Relaxed structures from a DFT study of the reaction GeH3SiH3(g) → GeH2SiH3* + H* (dissociative adsorption) at two bonded surface atoms (bare Si and bare Si) on otherwise H-covered Si(110)

They can include metastable forms, forms that only their symmetry keeps from distorting, and reference structures, such as a clean host or a free molecule. Many lattices were held, and may come from another functional. Learned potentials proposed many of the starting structures, and made any amorphous part.

A slab (1 Ge, 28 H and 61 Si atoms), relaxed in r2SCAN+rVV10 with the first 24 atoms held:
90
Lattice="11.5311 0 0 0 10.8716 0 0 0 27.5" pbc="T T F"
H 0 0.499 6
H 3.844 0.499 6
H 7.687 0.499 6
H 1.922 3.578 6
H 5.766 3.578 6
H 9.609 3.578 6
H 0 5.934 6
H 3.844 5.934 6
H 7.687 5.934 6
H 1.922 9.014 6
H 5.766 9.014 6
H 9.609 9.014 6
Si 0 1.359 7.217
Si 3.844 1.359 7.217
Si 7.687 1.359 7.217
Si 1.922 2.718 7.217
Si 5.766 2.718 7.217
Si 9.609 2.718 7.217
Si 0 6.795 7.217
Si 3.844 6.795 7.217
Si 7.687 6.795 7.217
Si 1.922 8.154 7.217
Si 5.766 8.154 7.217
Si 9.609 8.154 7.217
Si 3.842 0.003 9.132
Si 1.922 4.074 9.129
Si 5.766 4.083 9.124
Si 9.612 4.078 9.127
Si 0.004 5.436 9.13
Si 3.84 5.435 9.127
Si 7.69 5.435 9.128
Si 1.923 9.516 9.126
Si 5.762 9.515 9.127
Si 9.61 9.513 9.128
Si 0 10.87 9.127
Si 7.686 10.869 9.125
Si 0.005 1.356 11.046
Si 7.688 1.358 11.042
Si 1.927 2.715 11.045
Si 5.756 2.706 11.033
Si 9.613 2.712 11.04
Si 0.008 6.796 11.048
Si 3.839 6.804 11.037
Si 7.684 6.799 11.043
Si 9.613 8.148 11.041
Si 5.762 8.158 11.047
Si 3.839 1.343 11.067
Si 1.924 8.169 11.051
Si 5.751 4.111 12.937
Si 7.69 10.842 12.942
Si 0.008 0.001 12.968
Si 3.859 0.051 13.037
Si 1.919 4.054 12.975
Si 9.613 4.077 12.951
Si 0.009 5.429 12.962
Si 3.817 5.444 12.951
Si 7.695 5.434 12.959
Si 1.945 9.534 12.971
Si 5.747 9.518 12.966
Si 9.625 9.506 12.958
Si 5.604 2.454 14.589
Si 7.675 1.366 14.834
Si 0.017 1.383 14.867
Si 2.002 2.652 14.855
Si 9.607 2.709 14.854
Si 0.005 6.8 14.867
Si 3.836 6.811 14.861
Si 7.687 6.806 14.861
Si 5.764 8.145 14.872
Si 9.615 8.14 14.867
Si 1.918 8.156 14.873
Si 3.791 1.127 15.156
H 5.661 3.651 15.911
H 7.611 0.519 16.066
H 11.519 0.504 16.078
H 1.947 3.55 16.057
H 9.586 3.582 16.069
H 0.005 5.934 16.086
H 3.829 5.926 16.068
H 7.695 5.928 16.075
H 1.913 9.005 16.103
H 5.776 9 16.098
H 9.605 9.013 16.082
Ge 5.966 3.62 17.499
H 7.484 3.48 17.551
H 5.56 5.042 17.881
H 5.304 0.569 18.258
H 3.309 2.023 18.313
Si 4.755 1.899 18.586
H 5.014 2.204 20.021

A slab (1 Ge, 28 H and 61 Si atoms), relaxed in r2SCAN+rVV10 with the first 24 atoms held:
90
Lattice="11.5311 0 0 0 10.8716 0 0 0 27.5" pbc="T T F"
H 0 0.499 6
H 3.844 0.499 6
H 7.687 0.499 6
H 1.922 3.578 6
H 5.766 3.578 6
H 9.609 3.578 6
H 0 5.934 6
H 3.844 5.934 6
H 7.687 5.934 6
H 1.922 9.014 6
H 5.766 9.014 6
H 9.609 9.014 6
Si 0 1.359 7.217
Si 3.844 1.359 7.217
Si 7.687 1.359 7.217
Si 1.922 2.718 7.217
Si 5.766 2.718 7.217
Si 9.609 2.718 7.217
Si 0 6.795 7.217
Si 3.844 6.795 7.217
Si 7.687 6.795 7.217
Si 1.922 8.154 7.217
Si 5.766 8.154 7.217
Si 9.609 8.154 7.217
Si 0 0 9.127
Si 3.844 0.004 9.14
Si 1.924 4.075 9.129
Si 5.764 4.077 9.126
Si 9.609 4.078 9.127
Si 0.001 5.432 9.127
Si 3.844 5.434 9.127
Si 7.687 5.434 9.127
Si 1.923 9.518 9.12
Si 5.764 9.516 9.127
Si 9.61 9.516 9.126
Si 7.687 10.87 9.126
Si 0 1.359 11.044
Si 7.685 1.358 11.042
Si 1.924 2.715 11.048
Si 5.765 2.719 11.044
Si 9.608 2.715 11.041
Si 0 6.797 11.04
Si 3.844 6.797 11.042
Si 7.69 6.8 11.041
Si 1.923 8.153 11.026
Si 5.765 8.155 11.044
Si 9.611 8.156 11.042
Si 3.846 1.355 11.074
Si 5.77 4.091 12.949
Si 1.919 9.51 12.938
Si 0.001 0 12.962
Si 7.69 0 12.96
Si 1.922 4.081 12.959
Si 9.61 4.075 12.956
Si 3.842 5.442 12.963
Si 7.693 5.44 12.956
Si 11.528 5.433 12.954
Si 5.772 9.506 12.969
Si 9.611 9.512 12.962
Si 3.847 10.856 13.005
Si 5.761 2.721 14.845
Si 1.906 8.137 14.829
Si 0.004 1.37 14.87
Si 3.843 1.367 14.916
Si 7.685 1.375 14.86
Si 1.926 2.714 14.867
Si 9.61 2.71 14.865
Si 3.838 6.81 14.876
Si 7.692 6.796 14.872
Si 11.522 6.795 14.862
Si 5.771 8.135 14.874
Si 9.608 8.144 14.871
H 1.864 9.06 15.999
H 0.007 0.499 16.085
H 7.697 0.5 16.07
H 1.921 3.583 16.083
H 5.764 3.585 16.066
H 9.61 3.583 16.079
H 0.006 5.929 16.081
H 3.823 5.937 16.089
H 7.698 5.919 16.082
H 5.781 9.011 16.086
H 9.615 9.013 16.087
Ge 4.074 0.605 17.176
H 5.574 0.371 17.412
H 3.752 1.906 17.936
H 3.363 8.412 17.936
H 1.462 9.892 18.246
Si 2.935 9.767 18.359
H 3.322 9.961 19.781

A slab (1 Ge, 28 H and 61 Si atoms), relaxed in r2SCAN+rVV10 with the first 24 atoms held:
90
Lattice="11.5311 0 0 0 10.8716 0 0 0 27.5" pbc="T T F"
H 0 0.499 6
H 3.844 0.499 6
H 7.687 0.499 6
H 1.922 3.578 6
H 5.766 3.578 6
H 9.609 3.578 6
H 0 5.934 6
H 3.844 5.934 6
H 7.687 5.934 6
H 1.922 9.014 6
H 5.766 9.014 6
H 9.609 9.014 6
Si 0 1.359 7.217
Si 3.844 1.359 7.217
Si 7.687 1.359 7.217
Si 1.922 2.718 7.217
Si 5.766 2.718 7.217
Si 9.609 2.718 7.217
Si 0 6.795 7.217
Si 3.844 6.795 7.217
Si 7.687 6.795 7.217
Si 1.922 8.154 7.217
Si 5.766 8.154 7.217
Si 9.609 8.154 7.217
Si 0 -0.001 9.128
Si 3.843 0.003 9.131
Si 1.922 4.074 9.129
Si 5.766 4.083 9.124
Si 9.612 4.078 9.127
Si 0.004 5.435 9.129
Si 3.84 5.435 9.127
Si 7.69 5.435 9.128
Si 1.923 9.516 9.126
Si 5.762 9.515 9.127
Si 9.61 9.513 9.128
Si 7.687 10.869 9.125
Si 0.005 1.356 11.047
Si 7.688 1.358 11.042
Si 1.927 2.715 11.046
Si 5.756 2.706 11.034
Si 9.613 2.712 11.04
Si 0.008 6.796 11.048
Si 3.839 6.804 11.037
Si 7.684 6.799 11.043
Si 9.614 8.147 11.041
Si 5.762 8.158 11.046
Si 3.839 1.342 11.066
Si 1.923 8.168 11.051
Si 5.751 4.112 12.939
Si 7.691 10.842 12.941
Si 0.008 0.001 12.97
Si 3.858 0.049 13.034
Si 1.92 4.055 12.975
Si 9.613 4.078 12.951
Si 0.009 5.429 12.962
Si 3.818 5.444 12.952
Si 7.696 5.435 12.96
Si 1.944 9.532 12.971
Si 5.747 9.517 12.965
Si 9.625 9.505 12.958
Si 5.605 2.454 14.589
Si 7.676 1.365 14.834
Si 0.017 1.384 14.869
Si 2.002 2.652 14.855
Si 9.607 2.71 14.854
Si 0.005 6.799 14.868
Si 3.837 6.811 14.862
Si 7.687 6.806 14.862
Si 5.764 8.146 14.872
Si 9.615 8.14 14.869
Si 1.918 8.155 14.874
Si 3.791 1.126 15.15
H 5.66 3.641 15.918
H 7.612 0.518 16.066
H 11.52 0.506 16.08
H 1.951 3.549 16.057
H 9.585 3.583 16.069
H 0.006 5.932 16.086
H 3.831 5.926 16.069
H 7.693 5.927 16.076
H 1.913 9.006 16.103
H 5.775 9.001 16.098
H 9.607 9.012 16.083
Ge 5.967 3.582 17.505
H 7.486 3.442 17.553
H 5.564 5.001 17.908
H 5.299 0.525 18.241
H 3.308 1.983 18.313
Si 4.754 1.854 18.579
H 5.02 2.148 20.015

A slab (1 Ge, 28 H and 61 Si atoms), relaxed in r2SCAN+rVV10 with the first 24 atoms held:
90
Lattice="11.5311 0 0 0 10.8716 0 0 0 27.5" pbc="T T F"
H 0 0.499 6
H 3.844 0.499 6
H 7.687 0.499 6
H 1.922 3.578 6
H 5.766 3.578 6
H 9.609 3.578 6
H 0 5.934 6
H 3.844 5.934 6
H 7.687 5.934 6
H 1.922 9.014 6
H 5.766 9.014 6
H 9.609 9.014 6
Si 0 1.359 7.217
Si 3.844 1.359 7.217
Si 7.687 1.359 7.217
Si 1.922 2.718 7.217
Si 5.766 2.718 7.217
Si 9.609 2.718 7.217
Si 0 6.795 7.217
Si 3.844 6.795 7.217
Si 7.687 6.795 7.217
Si 1.922 8.154 7.217
Si 5.766 8.154 7.217
Si 9.609 8.154 7.217
Si 0.001 -0.001 9.128
Si 3.842 0.004 9.134
Si 1.923 4.073 9.129
Si 5.765 4.083 9.124
Si 9.613 4.079 9.129
Si 0.006 5.436 9.13
Si 3.839 5.436 9.127
Si 7.69 5.434 9.125
Si 1.923 9.516 9.128
Si 5.761 9.516 9.126
Si 9.61 9.514 9.127
Si 7.686 10.868 9.123
Si 0.006 1.354 11.048
Si 7.688 1.357 11.039
Si 1.928 2.715 11.045
Si 5.755 2.704 11.032
Si 9.614 2.71 11.04
Si 0.009 6.798 11.049
Si 3.837 6.805 11.038
Si 7.682 6.803 11.034
Si 9.614 8.147 11.04
Si 5.758 8.16 11.046
Si 3.839 1.341 11.072
Si 1.925 8.174 11.058
Si 5.747 4.109 12.936
Si 7.692 5.432 12.942
Si 7.693 10.838 12.935
Si 0.008 0.002 12.973
Si 1.917 4.055 12.973
Si 9.61 4.077 12.951
Si 0.006 5.428 12.961
Si 3.815 5.443 12.951
Si 1.951 9.539 12.982
Si 5.746 9.519 12.965
Si 9.627 9.504 12.957
Si 3.864 0.063 13.055
Si 5.607 2.457 14.592
Si 7.671 1.358 14.825
Si 7.69 6.803 14.837
Si 0.01 1.388 14.871
Si 1.993 2.657 14.856
Si 9.594 2.709 14.857
Si 0.006 6.796 14.868
Si 3.84 6.808 14.862
Si 5.768 8.143 14.869
Si 9.616 8.137 14.866
Si 1.919 8.153 14.88
Si 3.791 1.142 15.184
H 5.843 3.711 15.897
H 1.916 3.565 16.048
H 7.704 5.9 16.032
H 7.609 0.509 16.053
H 11.516 0.511 16.082
H 9.55 3.575 16.078
H 0.003 5.93 16.087
H 3.841 5.92 16.07
H 1.912 8.996 16.112
H 5.787 8.994 16.097
H 9.596 9.003 16.085
H 4.022 3.506 17.539
Ge 5.54 3.614 17.477
H 6.188 2.295 17.884
H 5.96 6.766 17.944
H 7.932 5.451 18.549
Si 6.455 5.519 18.565
H 5.966 5.423 19.964

A slab (1 Ge, 28 H and 61 Si atoms), relaxed in r2SCAN+rVV10 with the first 24 atoms held:
90
Lattice="11.5311 0 0 0 10.8716 0 0 0 27.5" pbc="T T F"
H 0 0.499 6
H 3.844 0.499 6
H 7.687 0.499 6
H 1.922 3.578 6
H 5.766 3.578 6
H 9.609 3.578 6
H 0 5.934 6
H 3.844 5.934 6
H 7.687 5.934 6
H 1.922 9.014 6
H 5.766 9.014 6
H 9.609 9.014 6
Si 0 1.359 7.217
Si 3.844 1.359 7.217
Si 7.687 1.359 7.217
Si 1.922 2.718 7.217
Si 5.766 2.718 7.217
Si 9.609 2.718 7.217
Si 0 6.795 7.217
Si 3.844 6.795 7.217
Si 7.687 6.795 7.217
Si 1.922 8.154 7.217
Si 5.766 8.154 7.217
Si 9.609 8.154 7.217
Si 3.842 0.003 9.132
Si 1.921 4.074 9.129
Si 5.765 4.082 9.125
Si 9.612 4.079 9.128
Si 0.004 5.437 9.13
Si 3.839 5.434 9.124
Si 7.689 5.435 9.129
Si 1.922 9.516 9.127
Si 5.762 9.516 9.126
Si 9.609 9.512 9.129
Si -0.001 10.87 9.128
Si 7.686 10.868 9.124
Si 0.004 1.354 11.047
Si 7.687 1.357 11.041
Si 1.926 2.714 11.045
Si 5.755 2.704 11.035
Si 9.612 2.711 11.039
Si 0.008 6.797 11.05
Si 3.839 6.804 11.03
Si 7.681 6.798 11.046
Si 9.611 8.147 11.044
Si 5.76 8.159 11.045
Si 3.838 1.342 11.067
Si 1.925 8.17 11.054
Si 5.748 4.101 12.946
Si 9.611 4.077 12.95
Si 3.817 5.439 12.938
Si 7.689 10.844 12.941
Si 0.008 -0.001 12.971
Si 3.859 0.06 13.044
Si 1.918 4.052 12.975
Si 0.008 5.427 12.962
Si 7.69 5.43 12.962
Si 1.948 9.535 12.976
Si 5.743 9.522 12.96
Si 9.623 9.505 12.962
Si 5.596 2.447 14.604
Si 7.672 1.365 14.836
Si 3.838 6.809 14.842
Si 0.017 1.383 14.867
Si 2.003 2.65 14.857
Si 9.606 2.707 14.851
Si 0.003 6.796 14.869
Si 7.681 6.805 14.862
Si 5.762 8.149 14.865
Si 9.611 8.136 14.872
Si 1.916 8.151 14.876
Si 3.785 1.116 15.179
H 5.658 3.682 15.929
H 3.838 5.9 16.032
H 7.618 0.511 16.063
H 11.518 0.505 16.079
H 1.94 3.552 16.055
H 9.59 3.581 16.065
H 0.005 5.929 16.088
H 7.677 5.931 16.081
H 1.919 8.991 16.111
H 5.769 9.01 16.086
H 9.597 9.003 16.09
Ge 6.015 3.571 17.499
H 7.539 3.586 17.524
H 5.478 2.2 17.891
H 5.471 6.677 18.048
H 3.511 5.28 18.505
Si 4.981 5.397 18.605
H 5.402 5.268 20.023
